Relaxed surfaces of ZnCdS2 (P-4m2)

Miller indices refer to the conventional cell with roughly a = 4.0 Å, c = 5.7 Å. A slab's termination, or an adsorbate's site, needn't be the most stable one. Unless it was free, the lattice is the bulk crystal's, which may come from another functional.

A (100) slab (4 Cd, 8 S and 4 Zn atoms), relaxed in r2SCAN with the first 8 atoms held:
16
Lattice="3.9553 0 0 0 5.7039 0 0 0 28.2235" pbc="T T F"
Zn 0 0 11.145
S 1.978 1.278 11.145
Cd 1.978 2.852 13.123
S 0 4.426 13.123
Zn 0 0 15.101
S 1.978 1.278 15.101
Cd 1.978 2.852 17.078
S 0 4.426 17.078
S 1.978 1.272 7.024
Zn 0 0.319 7.645
Cd 1.978 2.777 9.051
S 0 4.36 9.22
S 1.978 1.271 19.067
Zn 0 5.675 19.111
Cd 1.978 3.195 20.622
S 0 4.537 21.122

A (112) slab (7 Cd, 14 S and 7 Zn atoms), relaxed in r2SCAN:
28
Lattice="5.5936 0 0 0 7.9889 0 0 0 26.5686" pbc="T T F"
S 1.512 7.911 7.082
S 1.263 4.171 7.257
Cd 2.492 2.091 7.682
Zn 2.482 5.998 7.785
Cd 0.084 0.07 9.154
Zn 0.063 4.06 9.239
S 4.258 5.96 9.223
S 4.275 2.166 9.415
S 1.462 4.002 11.169
Zn 2.856 2.099 11.307
Cd 2.846 6.122 11.329
S 1.428 0.224 11.356
S 4.268 2.047 13.175
Zn 0.075 0.156 13.284
Cd 0.079 4.15 13.284
S 4.268 6.253 13.393
S 1.428 0.088 15.212
Cd 2.846 2.179 15.239
Zn 2.856 6.202 15.261
S 1.462 4.298 15.399
S 4.275 6.135 17.154
S 4.258 2.341 17.346
Zn 0.063 4.24 17.33
Cd 0.084 0.242 17.415
Zn 2.482 2.302 18.783
Cd 2.492 6.21 18.887
S 1.263 4.129 19.312
S 1.512 0.39 19.487

A (001) slab (6 Cd, 12 S and 6 Zn atoms), relaxed in r2SCAN:
24
Lattice="5.5936 0 0 0 5.5936 0 0 0 31.4917" pbc="T T F"
Zn 0 0 8.251
S 1.5 1.5 8.414
S 4.093 4.093 8.414
Cd 2.797 0 10.033
Cd 0 2.797 10.033
S 4.199 1.395 11.613
S 1.395 4.199 11.613
Zn 0 0 12.899
Zn 2.797 2.797 12.886
S 1.4 1.4 14.171
S 4.193 4.193 14.171
Cd 2.797 0 15.746
Cd 0 2.797 15.746
S 4.197 1.397 17.32
S 1.397 4.197 17.32
Zn 0 0 18.606
Zn 2.797 2.797 18.593
S 1.402 1.402 19.879
S 4.191 4.191 19.879
Cd 2.797 0 21.459
Cd 0 2.797 21.459
S 4.297 1.296 23.078
S 1.296 4.297 23.078
Zn 2.797 2.797 23.241
